Relaxed point defects in TeO3 (Im-3)

Each is one defect in a periodic cell, named by the atoms that it adds and removes. Nearby atoms may have rearranged, and its site needn't be the most stable one. Unless it was free, the lattice is the bulk crystal's, which may come from another functional.

O in place of one Te atom (O49Te15, charge +3, atomic moments summing to 0.9 μB), loosely relaxed in r2SCAN:
64
Lattice="-7.2896 -7.2896 0 -7.2896 0 -7.2896 0 -7.2896 -7.2896" pbc="T T T"
O -9.535 -10.941 -13.13
O -12.272 -10.943 -13.022
Te -9.087 -9.09 -12.763
O -5.523 -7.202 -12.576
O -8.577 -7.233 -12.387
O -11.064 -13.207 -12.257
O -13.406 -12.253 -12.248
O -8.805 -12.291 -10.96
O -6.487 -4.748 -10.968
O -8.704 -9.503 -10.947
O -10.977 -13.12 -9.61
O -10.945 -8.746 -9.58
O -5.917 -7.25 -9.643
O -8.742 -7.248 -9.504
O -11.045 -5.935 -9.337
Te -5.464 -9.086 -9.151
Te -9.144 -12.747 -9.119
Te -12.756 -9.114 -9.133
Te -9.119 -9.093 -9.124
Te -9.166 -5.45 -9.079
Te -5.491 -5.479 -9.107
O -12.327 -10.966 -8.816
O -7.283 -12.313 -8.692
O -9.536 -10.928 -8.742
O -7.278 -9.428 -8.705
O -7.313 -5.093 -8.703
O -7.277 -2.191 -8.683
O -5.064 -6.002 -7.357
O -12.297 -8.765 -7.314
O -9.46 -8.674 -7.29
O -5.062 -8.693 -7.337
O -2.171 -8.67 -7.293
O -9.553 -5.899 -7.256
O -2.112 -5.914 -7.278
O -7.262 -5.097 -6.021
O -4.996 -3.758 -5.951
O -9.504 -10.969 -5.898
O -7.26 -9.531 -5.908
O -11.745 -6.629 -5.92
O -7.241 -2.12 -5.934
O -7.172 -12.288 -5.833
Te -5.478 -5.551 -5.58
Te -9.065 -9.138 -5.477
Te -5.428 -9.119 -5.499
Te -9.025 -5.449 -5.495
Te -5.401 -1.978 -5.522
Te -1.926 -5.479 -5.432
O -3.61 -8.669 -5.072
O -8.735 -7.275 -5.073
O -5.952 -7.313 -5.123
O -3.709 -5.924 -5.036
O -3.611 -1.6 -5.01
O -5.939 -5.015 -3.803
O -5.841 -9.472 -3.656
O -5.858 -2.23 -3.698
O -8.684 -9.529 -3.649
O -1.719 -4.959 -3.621
O -3.644 -1.454 -2.286
O -8.712 -7.263 -2.224
Te -5.553 -5.405 -2.051
O -5.988 -7.236 -2.002
Te -1.813 -1.816 -1.831
O -5.023 -3.677 -1.509
O -2.265 -3.637 -1.408

O in place of one Te atom (O49Te15, charge +1, atomic moments summing to 0.9 μB), loosely relaxed in r2SCAN:
64
Lattice="-7.2896 -7.2896 0 -7.2896 0 -7.2896 0 -7.2896 -7.2896" pbc="T T T"
O -12.208 -10.859 -13.153
O -9.512 -10.942 -13.109
Te -9.079 -9.105 -12.767
O -5.544 -7.193 -12.705
O -8.583 -7.254 -12.388
O -11.017 -13.184 -12.263
O -13.434 -12.33 -12.155
O -8.792 -12.32 -10.921
O -8.697 -9.522 -10.945
O -6.49 -4.777 -10.831
O -5.907 -7.27 -9.678
O -10.992 -13.13 -9.59
O -10.931 -8.771 -9.618
O -8.746 -7.264 -9.507
O -11.045 -5.936 -9.338
Te -12.743 -9.134 -9.158
Te -5.461 -9.088 -9.163
Te -9.165 -12.764 -9.106
Te -9.114 -9.108 -9.13
Te -9.161 -5.464 -9.055
Te -5.531 -5.483 -9.149
O -12.334 -10.974 -8.834
O -7.29 -12.341 -8.659
O -9.535 -10.937 -8.731
O -7.277 -9.453 -8.724
O -7.269 -2.206 -8.694
O -7.335 -5.161 -8.588
O -12.268 -8.818 -7.359
O -5.106 -8.585 -7.383
O -5.088 -5.942 -7.37
O -9.451 -8.688 -7.308
O -2.163 -8.684 -7.307
O -9.565 -5.903 -7.258
O -2.139 -5.918 -7.276
O -11.81 -6.537 -6.056
O -7.248 -9.496 -5.929
O -7.321 -5.101 -5.931
O -5.04 -3.718 -5.925
O -2.229 -3.675 -5.878
O -7.239 -2.104 -5.928
O -7.253 -12.22 -5.723
Te -5.509 -5.521 -5.583
Te -9.041 -9.14 -5.484
Te -5.392 -9.122 -5.537
Te -9.132 -5.497 -5.453
Te -5.381 -1.905 -5.529
Te -1.893 -5.484 -5.419
O -3.579 -8.598 -5.101
O -8.649 -7.308 -5.114
O -5.902 -7.307 -5.13
O -3.71 -5.86 -5.053
O -3.572 -1.569 -5.032
O -5.918 -5.027 -3.77
O -5.833 -9.435 -3.678
O -5.819 -2.258 -3.691
O -1.736 -4.983 -3.589
O -1.387 -2.265 -3.645
O -3.631 -1.489 -2.297
O -8.716 -7.28 -2.223
O -5.982 -7.245 -1.978
Te -5.554 -5.413 -2.017
Te -1.805 -1.834 -1.838
O -5.029 -3.679 -1.484
O -2.262 -3.645 -1.4

O in place of one Te atom (O49Te15, charge -1, atomic moments summing to 2.5 μB), loosely relaxed in r2SCAN:
64
Lattice="-7.2896 -7.2896 0 -7.2896 0 -7.2896 0 -7.2896 -7.2896" pbc="T T T"
O -9.51 -10.916 -13.13
Te -9.073 -9.097 -12.773
O -5.772 -7.344 -12.698
O -8.566 -7.257 -12.407
O -10.984 -12.889 -12.328
O -13.46 -12.525 -12.134
O -13.055 -9.559 -10.98
O -8.696 -12.319 -10.888
O -8.715 -9.525 -10.948
O -6.318 -4.792 -10.825
O -10.916 -8.779 -9.593
O -5.882 -7.29 -9.611
O -8.687 -7.298 -9.482
O -3.668 -5.873 -9.54
Te -12.747 -9.149 -9.165
Te -9.115 -12.763 -9.095
Te -9.107 -9.121 -9.124
Te -5.453 -9.145 -9.15
Te -9.148 -5.492 -9.059
Te -5.489 -5.525 -9.047
O -12.335 -10.997 -8.805
O -9.554 -10.938 -8.738
O -7.284 -9.493 -8.713
O -7.279 -2.245 -8.717
O -7.316 -12.427 -8.615
O -7.311 -5.177 -8.58
O -12.299 -8.857 -7.367
O -5.121 -8.572 -7.374
O -9.466 -8.685 -7.303
O -2.16 -8.675 -7.31
O -9.485 -5.912 -7.252
O -2.176 -5.903 -7.26
O -12.395 -5.883 -7.234
O -5.09 -5.91 -7.249
O -9.494 -10.957 -5.876
O -4.939 -10.86 -5.931
O -7.278 -9.396 -5.927
O -7.3 -5.133 -5.853
O -7.296 -2.284 -5.923
O -5.047 -3.7 -5.81
O -7.245 -12.074 -5.595
Te -9.087 -9.115 -5.476
Te -5.385 -9.144 -5.539
Te -5.456 -1.845 -5.518
Te -5.494 -5.502 -5.404
Te -1.865 -5.476 -5.415
Te -9.131 -5.444 -5.424
O -3.569 -8.597 -5.1
O -5.881 -7.327 -5.09
O -8.783 -7.277 -5.04
O -3.658 -5.852 -5.006
O -3.611 -1.569 -5.043
O -5.841 -2.257 -3.666
O -1.401 -2.265 -3.653
O -5.85 -5.089 -3.582
O -1.559 -5.034 -3.588
O -3.626 -1.488 -2.288
O -8.701 -7.3 -2.195
O -5.915 -7.345 -2.202
O -3.648 -5.863 -2.243
Te -1.808 -1.844 -1.835
Te -5.473 -5.528 -1.734
O -5.036 -3.664 -1.471
O -2.241 -3.655 -1.42

O in place of one Te atom (O49Te15, charge -3, atomic moments summing to 0.8 μB), loosely relaxed in r2SCAN:
64
Lattice="-7.2896 -7.2896 0 -7.2896 0 -7.2896 0 -7.2896 -7.2896" pbc="T T T"
O -9.641 -10.931 -13.104
Te -9.14 -9.125 -12.765
O -13.637 -11.828 -12.543
O -8.762 -7.29 -12.369
O -10.966 -13.185 -12.337
O -10.971 -8.797 -12.334
O -5.997 -7.315 -12.344
O -8.578 -5.072 -10.978
O -12.424 -12.34 -10.874
O -8.739 -12.332 -10.915
O -13.123 -9.598 -10.927
O -8.741 -9.543 -10.934
O -10.899 -8.771 -9.561
O -8.623 -7.322 -9.475
O -5.857 -7.309 -9.406
O -3.503 -6.032 -9.296
Te -9.013 -12.78 -9.102
Te -12.734 -9.13 -9.099
Te -9.095 -9.136 -9.105
Te -5.446 -9.14 -9.129
Te -9.033 -5.485 -9.138
Te -5.333 -5.474 -9.106
O -7.228 -12.382 -8.769
O -7.206 -5.08 -8.805
O -9.517 -10.962 -8.731
O -7.285 -9.493 -8.66
O -9.469 -3.659 -8.747
O -7.279 -2.218 -8.685
O -5.007 -3.625 -8.614
O -12.276 -5.918 -7.365
O -12.423 -8.674 -7.301
O -9.531 -8.711 -7.305
O -5.078 -8.726 -7.295
O -2.216 -8.688 -7.303
O -9.382 -5.912 -7.327
O -5.13 -5.878 -7.252
O -2.105 -5.913 -7.274
O -7.374 -12.294 -6.213
O -5.43 -11.081 -5.928
O -7.378 -9.436 -5.908
O -7.344 -5.097 -5.856
O -7.372 -2.301 -5.9
O -5.106 -3.584 -5.807
O -2.361 -3.628 -5.757
Te -9.185 -9.092 -5.458
Te -5.538 -9.089 -5.469
Te -1.838 -5.442 -5.468
Te -9.208 -5.485 -5.44
Te -5.507 -5.402 -5.439
Te -5.563 -1.703 -5.433
O -8.65 -7.305 -5.125
O -5.909 -7.269 -5.124
O -3.662 -5.834 -5.089
O -3.671 -1.436 -5.034
O -5.797 -5.077 -3.601
O -5.819 -2.351 -3.611
O -1.447 -2.251 -3.645
O -3.509 -5.774 -2.431
O -5.805 -7.352 -2.334
O -3.605 -1.475 -2.267
O -8.565 -7.323 -2.167
Te -5.345 -5.532 -1.764
Te -1.796 -1.831 -1.825
O -4.99 -3.633 -1.467

Te in place of one O atom (O47Te17, charge +2), loosely relaxed in r2SCAN:
64
Lattice="-7.2896 -7.2896 0 -7.2896 0 -7.2896 0 -7.2896 -7.2896" pbc="T T T"
O -9.649 -10.973 -13.088
Te -9.073 -9.203 -12.732
Te -12.785 -12.915 -12.635
O -10.945 -13.157 -12.314
O -10.869 -8.727 -12.294
O -8.636 -7.457 -12.294
O -5.948 -7.462 -12.282
O -8.771 -12.33 -10.912
O -13.11 -9.592 -10.946
O -8.771 -9.65 -10.859
O -8.699 -5.053 -10.811
O -5.884 -5.044 -10.802
O -11.001 -13.12 -9.611
O -11.002 -8.742 -9.555
O -8.668 -7.3 -9.474
O -5.914 -7.292 -9.474
Te -9.203 -12.906 -9.168
Te -12.794 -9.179 -9.091
Te -9.227 -9.047 -9.128
Te -5.352 -9.035 -9.132
Te -9.078 -5.459 -9.043
Te -5.502 -5.455 -9.035
O -7.293 -12.524 -8.779
O -12.245 -10.941 -8.671
O -7.29 -2.357 -8.699
O -9.248 -10.935 -8.589
O -5.34 -10.93 -8.588
O -7.287 -9.414 -8.586
O -7.291 -5.146 -8.476
O -12.444 -5.887 -7.378
O -2.184 -5.91 -7.383
Te -7.257 -10.946 -7.281
O -12.48 -8.688 -7.267
O -2.102 -8.697 -7.268
O -9.515 -8.61 -7.296
O -5.066 -8.609 -7.296
O -9.536 -5.914 -7.256
O -5.047 -5.92 -7.254
O -9.281 -10.811 -5.952
O -5.31 -10.806 -5.958
O -7.287 -9.271 -5.957
O -7.285 -5.109 -5.836
O -4.927 -3.68 -5.802
O -7.288 -2.427 -5.833
Te -9.122 -5.471 -5.454
Te -5.447 -5.468 -5.453
Te -9.211 -9.026 -5.42
Te -5.369 -9.018 -5.416
Te -1.783 -5.614 -5.37
Te -5.504 -1.914 -5.442
O -8.693 -7.268 -5.031
O -5.878 -7.261 -5.019
O -3.623 -5.857 -5.026
O -3.71 -1.433 -5.004
O -1.465 -2.298 -3.657
O -5.802 -5.034 -3.622
O -5.805 -2.36 -3.568
O -8.652 -7.382 -2.258
O -5.935 -7.388 -2.26
O -3.582 -5.845 -2.312
O -3.578 -1.446 -2.266
Te -5.381 -5.627 -1.883
Te -1.785 -1.888 -1.803
O -2.34 -3.653 -1.395

Te in place of one O atom (O47Te17, charge +4), loosely relaxed in r2SCAN:
64
Lattice="-7.2896 -7.2896 0 -7.2896 0 -7.2896 0 -7.2896 -7.2896" pbc="T T T"
Te -12.54 -12.856 -12.662
Te -9.105 -9.233 -12.733
O -10.923 -8.892 -12.27
O -5.952 -7.291 -12.324
O -8.679 -7.507 -12.171
O -8.791 -12.272 -10.969
O -8.801 -9.671 -10.863
O -5.87 -9.551 -10.887
O -5.902 -5.07 -10.943
O -11.006 -13.173 -9.621
O -11.018 -8.732 -9.575
O -8.646 -7.242 -9.499
O -5.938 -7.315 -9.42
Te -9.196 -12.949 -9.282
O -10.906 -5.972 -9.333
Te -9.224 -8.979 -9.156
Te -12.815 -9.142 -9.082
Te -5.402 -9.108 -9.096
Te -5.514 -5.478 -9.069
O -7.3 -12.332 -9.038
Te -9.098 -5.444 -8.988
O -12.263 -10.956 -8.79
O -7.311 -2.3 -8.653
O -5.167 -10.973 -8.618
O -9.327 -10.911 -8.615
O -7.329 -9.478 -8.619
O -7.284 -5.078 -8.572
O -1.751 -5.683 -7.406
Te -7.755 -11.123 -7.334
O -12.413 -8.683 -7.268
O -9.493 -8.626 -7.296
O -4.975 -5.91 -7.297
O -5.054 -8.764 -7.246
O -2.13 -8.63 -7.245
O -9.455 -5.98 -7.227
O -12.894 -5.907 -7.219
O -9.33 -10.815 -5.96
O -7.31 -9.34 -5.908
O -7.186 -5.068 -5.875
O -9.577 -3.724 -5.871
O -7.285 -2.332 -5.852
O -5.321 -11.018 -5.838
O -4.905 -3.652 -5.823
Te -8.97 -5.472 -5.489
Te -5.361 -5.471 -5.482
Te -5.497 -1.869 -5.451
Te -5.445 -9.08 -5.402
Te -9.197 -8.998 -5.4
Te -1.728 -5.691 -5.21
O -5.837 -7.262 -5.06
O -3.561 -5.956 -5.082
O -8.598 -7.26 -5.004
O -10.793 -5.946 -5.043
O -3.707 -1.377 -4.991
O -5.618 -4.995 -3.664
O -5.924 -9.536 -3.629
O -1.524 -2.315 -3.637
O -1.552 -4.965 -3.47
O -8.65 -7.402 -2.277
O -5.962 -7.305 -2.174
O -3.617 -1.444 -2.224
Te -5.413 -5.524 -1.873
Te -1.823 -1.9 -1.778
O -2.342 -3.66 -1.318

Te in place of one O atom (O47Te17, charge +6), loosely relaxed in r2SCAN:
64
Lattice="-7.2896 -7.2896 0 -7.2896 0 -7.2896 0 -7.2896 -7.2896" pbc="T T T"
O -9.631 -10.957 -13.098
Te -9.097 -9.156 -12.743
Te -12.52 -12.874 -12.646
O -10.906 -8.759 -12.253
O -8.655 -7.296 -12.302
O -5.923 -7.298 -12.293
O -13.12 -12.316 -10.94
O -8.792 -12.292 -10.94
O -13.171 -9.568 -10.904
O -8.745 -9.562 -10.878
O -11.011 -8.735 -9.554
O -8.638 -7.288 -9.452
O -5.945 -7.284 -9.451
O -10.884 -5.93 -9.5
O -3.698 -5.927 -9.507
Te -9.192 -12.886 -9.206
Te -12.798 -9.173 -9.058
Te -9.238 -9.032 -9.13
Te -5.341 -9.025 -9.131
Te -9.074 -5.464 -9.067
Te -5.504 -5.462 -9.065
O -7.29 -12.408 -8.946
O -12.227 -10.964 -8.751
O -7.289 -5.03 -8.657
O -9.255 -10.978 -8.563
O -5.33 -10.978 -8.557
O -7.287 -9.468 -8.645
O -7.289 -2.3 -8.607
Te -7.271 -11.033 -7.436
O -12.389 -8.673 -7.259
O -2.194 -8.68 -7.26
O -9.513 -5.918 -7.274
O -5.062 -5.919 -7.273
O -9.512 -8.776 -7.248
O -5.068 -8.777 -7.247
O -12.861 -5.895 -7.223
O -1.743 -5.907 -7.229
O -9.244 -11.012 -5.855
O -5.339 -11.011 -5.856
O -7.287 -9.368 -5.926
O -7.288 -4.992 -5.937
O -4.949 -3.667 -5.812
O -7.289 -2.262 -5.844
Te -9.042 -5.451 -5.489
Te -5.535 -5.449 -5.49
Te -5.481 -1.866 -5.452
Te -9.155 -9.035 -5.364
Te -5.424 -9.031 -5.361
Te -2.06 -5.582 -5.361
O -8.616 -7.26 -5.066
O -5.963 -7.257 -5.061
O -10.797 -5.997 -5.001
O -3.782 -5.993 -4.994
O -3.672 -1.472 -4.964
O -5.787 -4.999 -3.651
O -1.462 -5.03 -3.651
O -5.831 -2.274 -3.587
O -1.405 -2.277 -3.616
O -3.569 -1.446 -2.266
O -8.638 -7.351 -2.203
O -5.946 -7.355 -2.201
Te -5.391 -5.602 -1.921
Te -1.78 -1.882 -1.771
O -2.351 -3.675 -1.466

Te in place of one O atom (O47Te17, charge +8), loosely relaxed in r2SCAN:
64
Lattice="-7.2896 -7.2896 0 -7.2896 0 -7.2896 0 -7.2896 -7.2896" pbc="T T T"
O -9.671 -10.901 -13.134
Te -8.973 -9.157 -12.78
O -8.456 -7.297 -12.467
Te -12.629 -12.995 -12.383
O -10.758 -8.628 -12.257
O -5.762 -7.477 -12.043
O -8.862 -12.242 -10.99
O -13.031 -9.561 -10.883
O -8.616 -9.533 -10.902
O -6.086 -5.021 -10.857
O -11.128 -13.103 -9.718
O -10.997 -8.682 -9.51
O -3.554 -8.576 -9.526
O -8.704 -7.294 -9.523
O -6.063 -7.283 -9.378
Te -9.329 -12.788 -9.234
Te -9.211 -9.093 -9.157
Te -9.144 -5.442 -9.168
Te -5.32 -8.953 -9.108
Te -12.746 -9.171 -8.985
Te -5.58 -5.44 -9.015
O -7.372 -12.32 -8.712
O -9.509 -10.944 -8.662
O -7.37 -4.997 -8.678
O -7.265 -2.281 -8.657
O -7.195 -9.646 -8.572
O -5.002 -3.68 -8.623
O -5.222 -11.214 -8.358
O -2.349 -5.976 -7.364
O -9.567 -5.849 -7.354
O -9.482 -8.775 -7.258
O -2.072 -8.681 -7.288
O -5.116 -6.044 -7.291
Te -6.87 -11.07 -7.168
O -4.888 -8.895 -7.237
O -12.354 -8.612 -7.176
O -6.512 -12.965 -6.572
O -8.502 -11.247 -6.061
O -7.13 -9.306 -6.047
O -7.289 -4.995 -6.041
O -4.875 -3.725 -5.855
O -5.383 -10.985 -5.783
O -7.181 -2.346 -5.819
Te -5.542 -5.462 -5.557
Te -9.066 -5.378 -5.572
Te -2.029 -5.689 -5.514
Te -9.034 -8.925 -5.43
Te -5.377 -1.95 -5.4
Te -5.262 -8.975 -5.313
O -10.859 -6.059 -5.23
O -8.567 -7.164 -5.131
O -5.914 -7.25 -4.976
O -3.768 -5.903 -4.97
O -3.525 -1.732 -4.902
O -1.544 -5.037 -3.782
O -8.506 -9.496 -3.713
O -6.054 -4.995 -3.749
O -5.689 -2.449 -3.503
O -8.688 -7.249 -2.299
O -3.702 -5.935 -2.278
Te -5.497 -5.579 -2.108
O -6.071 -7.317 -1.964
Te -1.748 -1.817 -1.83
O -2.403 -3.614 -1.65

Te in place of one O atom (O47Te17, charge +3, atomic moments summing to 0.9 μB), loosely relaxed in r2SCAN:
64
Lattice="-7.2896 -7.2896 0 -7.2896 0 -7.2896 0 -7.2896 -7.2896" pbc="T T T"
O -9.64 -10.962 -13.115
Te -9.076 -9.174 -12.738
Te -12.824 -12.97 -12.494
O -10.988 -13.211 -12.345
O -10.882 -8.716 -12.292
O -8.643 -7.37 -12.327
O -5.929 -7.493 -12.188
O -8.91 -12.294 -10.952
O -13.075 -9.603 -10.935
O -8.73 -9.587 -10.875
O -8.684 -5.069 -10.846
O -5.81 -4.976 -10.752
O -10.873 -5.898 -9.557
O -10.982 -8.735 -9.527
O -5.945 -7.249 -9.489
O -8.657 -7.321 -9.42
O -3.701 -5.934 -9.44
Te -9.187 -12.83 -9.17
O -7.278 -12.32 -9.051
Te -12.77 -9.188 -9.077
Te -9.196 -9.108 -9.1
Te -5.369 -8.986 -9.147
Te -9.061 -5.475 -9.038
Te -5.488 -5.446 -8.986
O -7.276 -2.314 -8.673
O -9.421 -10.967 -8.639
O -12.249 -10.946 -8.618
O -5.264 -10.913 -8.603
O -7.253 -9.488 -8.605
O -7.284 -5.117 -8.491
O -12.854 -5.697 -7.404
Te -6.858 -11.132 -7.338
O -9.517 -8.713 -7.265
O -2.149 -8.687 -7.272
O -12.468 -8.629 -7.256
O -5.091 -8.603 -7.298
O -9.589 -5.92 -7.27
O -1.789 -5.9 -7.312
O -5.045 -5.961 -7.236
O -5.256 -10.81 -5.984
O -9.373 -10.927 -5.852
O -7.274 -9.341 -5.901
O -4.973 -3.702 -5.867
O -7.329 -5.096 -5.847
O -7.283 -2.37 -5.849
Te -9.164 -5.482 -5.471
Te -5.517 -5.47 -5.485
Te -9.163 -9.084 -5.416
Te -5.392 -9.003 -5.41
Te -1.911 -5.547 -5.37
Te -5.481 -1.932 -5.445
O -8.717 -7.277 -5.06
O -5.93 -7.252 -5.006
O -3.694 -5.906 -5.043
O -3.684 -1.5 -5.001
O -5.739 -4.978 -3.678
O -5.789 -2.373 -3.571
O -1.417 -2.273 -3.633
O -5.952 -7.4 -2.277
O -3.58 -1.454 -2.279
O -8.646 -7.325 -2.231
Te -5.392 -5.661 -1.984
Te -1.776 -1.859 -1.797
O -2.313 -3.661 -1.437

Te in place of one O atom (O47Te17, charge +5, atomic moments summing to 0.8 μB), loosely relaxed in r2SCAN:
64
Lattice="-7.2896 -7.2896 0 -7.2896 0 -7.2896 0 -7.2896 -7.2896" pbc="T T T"
O -9.613 -10.982 -13.137
Te -12.539 -12.861 -12.658
Te -9.102 -9.193 -12.745
O -10.915 -8.821 -12.264
O -8.658 -7.402 -12.256
O -5.939 -7.295 -12.316
O -8.796 -12.273 -10.955
O -13.155 -12.347 -10.936
O -8.769 -9.603 -10.875
O -13.195 -9.547 -10.914
O -11.009 -8.731 -9.563
O -3.703 -5.919 -9.55
O -8.632 -7.258 -9.468
O -10.883 -5.936 -9.45
O -5.936 -7.312 -9.424
Te -9.189 -12.935 -9.253
Te -12.807 -9.154 -9.073
Te -5.37 -9.09 -9.109
Te -9.226 -8.993 -9.148
Te -5.511 -5.477 -9.065
O -7.293 -12.363 -8.991
Te -9.082 -5.449 -9.024
O -12.244 -10.962 -8.78
O -5.217 -10.977 -8.602
O -9.285 -10.949 -8.584
O -7.316 -9.484 -8.631
O -7.285 -5.055 -8.603
O -7.3 -2.295 -8.629
Te -7.595 -11.087 -7.378
O -12.399 -8.686 -7.263
O -9.507 -8.734 -7.266
O -2.156 -8.634 -7.257
O -9.501 -5.955 -7.25
O -5.015 -5.911 -7.281
O -1.673 -5.739 -7.306
O -5.053 -8.773 -7.246
O -12.844 -5.911 -7.228
O -9.268 -10.916 -5.891
O -7.31 -9.348 -5.919
O -7.254 -5.033 -5.916
O -5.336 -11.017 -5.842
O -4.929 -3.665 -5.813
O -7.291 -2.308 -5.849
Te -9.023 -5.457 -5.49
Te -5.47 -5.462 -5.486
Te -5.495 -1.871 -5.452
Te -5.435 -9.065 -5.39
Te -9.177 -9.008 -5.368
Te -1.921 -5.627 -5.288
O -5.912 -7.265 -5.072
O -8.612 -7.251 -5.029
O -10.804 -5.962 -5.007
O -3.687 -5.987 -5.035
O -3.693 -1.427 -4.975
O -5.722 -5.003 -3.661
O -1.485 -4.995 -3.555
O -5.854 -2.266 -3.596
O -1.467 -2.306 -3.622
O -8.632 -7.386 -2.254
O -5.938 -7.318 -2.184
O -3.592 -1.448 -2.243
Te -5.388 -5.544 -1.892
Te -1.803 -1.893 -1.772
O -2.341 -3.667 -1.38

Te in place of one O atom (O47Te17, charge +7, atomic moments summing to 0.9 μB), loosely relaxed in r2SCAN:
64
Lattice="-7.2896 -7.2896 0 -7.2896 0 -7.2896 0 -7.2896 -7.2896" pbc="T T T"
O -9.651 -10.931 -13.139
Te -8.995 -9.171 -12.779
Te -12.642 -12.956 -12.396
O -8.516 -7.311 -12.425
O -10.787 -8.663 -12.27
O -5.781 -7.449 -12.081
O -8.841 -12.268 -10.995
O -13.054 -9.548 -10.883
O -8.648 -9.543 -10.918
O -6.046 -4.995 -10.843
O -11.085 -13.087 -9.699
O -10.964 -5.951 -9.552
O -10.973 -8.716 -9.522
O -3.562 -8.617 -9.519
O -8.679 -7.296 -9.498
O -6.006 -7.257 -9.411
Te -9.28 -12.81 -9.23
Te -9.176 -9.092 -9.155
Te -5.341 -8.96 -9.128
Te -9.114 -5.457 -9.142
Te -12.737 -9.16 -9.001
Te -5.547 -5.431 -9.02
O -7.332 -12.389 -8.794
O -9.422 -10.961 -8.655
O -7.209 -9.532 -8.653
O -7.339 -5.008 -8.658
O -4.983 -3.666 -8.631
O -7.256 -2.26 -8.64
O -5.235 -11.189 -8.43
O -9.463 -8.802 -7.258
O -2.099 -8.694 -7.285
O -5.06 -6.027 -7.298
O -2.218 -5.967 -7.343
O -9.556 -5.882 -7.342
Te -6.944 -11.072 -7.189
O -4.951 -8.888 -7.246
O -12.359 -8.593 -7.194
O -6.647 -12.957 -6.481
O -7.158 -9.282 -5.981
O -7.289 -5.031 -6.047
O -8.71 -11.157 -5.943
O -4.887 -3.705 -5.881
O -5.36 -11.001 -5.793
O -7.196 -2.335 -5.832
Te -5.53 -5.454 -5.574
Te -9.063 -5.416 -5.559
Te -2.02 -5.663 -5.472
Te -9.056 -8.987 -5.415
Te -5.394 -1.929 -5.417
Te -5.292 -8.984 -5.326
O -10.875 -6.054 -5.225
O -8.602 -7.206 -5.119
O -5.892 -7.237 -4.99
O -3.764 -5.879 -4.963
O -3.556 -1.684 -4.917
O -6.013 -4.968 -3.781
O -8.56 -9.528 -3.678
O -1.517 -5.062 -3.73
O -5.702 -2.417 -3.541
O -8.694 -7.283 -2.29
Te -5.471 -5.564 -2.143
O -6.029 -7.313 -2.005
Te -1.75 -1.838 -1.82
O -2.379 -3.637 -1.602
